Relaxed surfaces of Ti4ON4 (Cm)

Miller indices refer to the conventional cell with roughly a = 9.8 Å, b = 3.0 Å, c = 7.2 Å, beta = 119.5°. A slab's termination, or an adsorbate's site, needn't be the most stable one. Unless it was free, the lattice is the bulk crystal's, which may come from another functional.

A (001) slab (8 N, 2 O and 8 Ti atoms), relaxed in r2SCAN with the first 8 atoms held:
18
Lattice="2.956 0 0 -1.478 4.9843 0 0 0 25.8082" pbc="T T F"
Ti 0 4.436 10.499
N 0 0.784 11.018
Ti 1.478 1.997 11.718
O 0 3.391 12.193
N 1.478 1.607 13.615
Ti 0 2.923 14.142
N 1.478 4.193 14.836
Ti 1.478 0.6 15.272
N 0 2.796 7.411
Ti 1.478 3.853 7.963
N 1.478 0.311 8.567
Ti 0 1.652 8.97
N 1.478 3.01 9.773
N 0 1.978 16.043
Ti 1.478 3.391 16.806
N 0 4.721 17.326
Ti 0 1.079 17.78
O 1.478 2.211 18.421

A (201) slab (16 N, 4 O and 16 Ti atoms), relaxed in r2SCAN with the first 16 atoms held:
36
Lattice="2.956 0 0 1.478 10.8484 0 0 0 25.5275" pbc="T T F"
Ti 1.478 6.393 10.559
N 2.956 4.955 10.726
Ti 1.478 3.568 11.173
N 2.956 2.027 11.32
Ti 1.478 0.482 11.528
N 1.478 9.944 11.874
Ti 2.956 8.549 12.002
O 1.478 7.137 12.42
N 1.478 3.702 13.107
Ti 2.956 2.324 13.437
N 1.478 0.886 13.604
Ti 1.478 10.348 14.052
N 2.956 8.806 14.198
Ti 1.478 7.262 14.407
N 2.956 5.875 14.752
Ti 1.478 4.48 14.881
N 2.956 0.789 7.385
N 1.478 8.913 7.816
Ti 2.956 10.433 7.786
Ti 2.956 7.604 8.33
N 1.478 6.084 8.439
Ti 2.956 4.643 8.757
N 1.478 3.183 8.899
Ti 2.956 1.776 9.008
O 1.478 0.362 9.529
N 2.956 7.787 10.197
O 2.956 3.045 15.32
N 1.478 10.519 15.992
Ti 2.956 9.101 16.385
N 1.478 7.648 16.584
Ti 2.956 6.186 16.751
N 1.478 4.746 17.083
Ti 2.956 3.255 17.189
Ti 2.956 0.44 17.678
N 1.478 1.91 17.673
O 2.956 10.051 18.152

A (101) slab (20 N, 5 O and 20 Ti atoms), relaxed in r2SCAN with the first 9 atoms held:
45
Lattice="2.956 0 0 0 15.1925 0 0 0 23.2196" pbc="T T F"
Ti 0 0.244 11.461
Ti 0 3.065 11.523
N 1.478 1.637 11.599
N 1.478 4.621 11.611
N 1.478 7.609 11.582
N 1.478 10.468 11.628
O 1.478 13.971 11.604
Ti 0 9.052 11.691
Ti 0 6.162 11.759
N 1.478 1.362 7.414
N 1.478 10.755 7.43
N 1.478 4.107 7.531
O 1.478 8.04 7.469
N 1.478 13.672 7.506
Ti 0 9.298 7.602
Ti 0 12.216 7.554
Ti 0 2.862 7.685
Ti 0 15.188 7.681
Ti 1.478 4.763 9.319
Ti 1.478 7.575 9.446
N 0 6.151 9.487
N 0 12.157 9.537
O 0 3.271 9.555
N 0 9.163 9.556
N 0 15.03 9.552
Ti 1.478 10.703 9.698
Ti 1.478 13.599 9.678
Ti 1.478 10.866 13.488
Ti 1.478 13.709 13.591
N 0 0.078 13.673
N 0 3.092 13.68
N 0 5.998 13.686
O 0 9.392 13.676
N 0 12.269 13.667
Ti 1.478 4.52 13.841
Ti 1.478 1.648 13.857
Ti 0 6.426 15.493
Ti 0 9.245 15.552
Ti 0 0.009 15.669
N 1.478 1.214 15.736
O 1.478 5.103 15.703
N 1.478 10.732 15.735
Ti 0 12.194 15.67
N 1.478 7.845 15.779
N 1.478 13.619 15.763

A (31-2) slab (20 N, 5 O and 20 Ti atoms), relaxed in r2SCAN with the first 9 atoms held:
45
Lattice="6.5328 0 0 -0.1545 6.6692 0 0 0 23.4986" pbc="T T F"
O 3.929 1.336 11.587
Ti 3.377 3.348 11.624
Ti 0.49 4.476 11.736
N 2.577 5.218 11.712
Ti 2.126 0.513 11.776
Ti 5.878 1.731 11.839
N 1.335 2.509 11.751
N -0.026 6.486 11.786
N 5.263 3.683 11.911
O 5.095 4.196 7.19
N 3.864 1.257 7.51
N 2.503 5.27 7.523
Ti 4.533 6.114 7.534
N 1.429 2.628 7.578
Ti 3.341 3.283 7.645
N -0.068 6.434 7.573
Ti 1.889 0.6 7.657
Ti 0.524 4.455 7.679
O 4.455 6.053 9.445
Ti 4.066 1.409 9.547
N 2.01 0.566 9.618
Ti 1.173 2.533 9.648
N 3.299 3.287 9.594
N 0.61 4.518 9.613
Ti 2.628 5.212 9.661
Ti -0.101 6.486 9.718
N 5.942 1.744 9.786
O 3.261 3.281 13.705
Ti 2.676 5.287 13.75
Ti -0.133 6.447 13.832
N 2.089 0.514 13.868
N 5.924 1.758 13.92
Ti 1.462 2.455 13.854
Ti 5.183 3.678 13.922
N 0.682 4.452 13.881
N 4.586 5.649 14.093
Ti 2.203 0.635 15.835
Ti 0.754 4.344 15.836
Ti 5.806 1.712 15.879
N 1.309 2.41 15.914
O 2.579 5.239 15.894
N 5.419 3.755 15.989
Ti 4.595 5.684 15.978
N 0.014 6.429 15.98
N 4.104 0.841 16.334
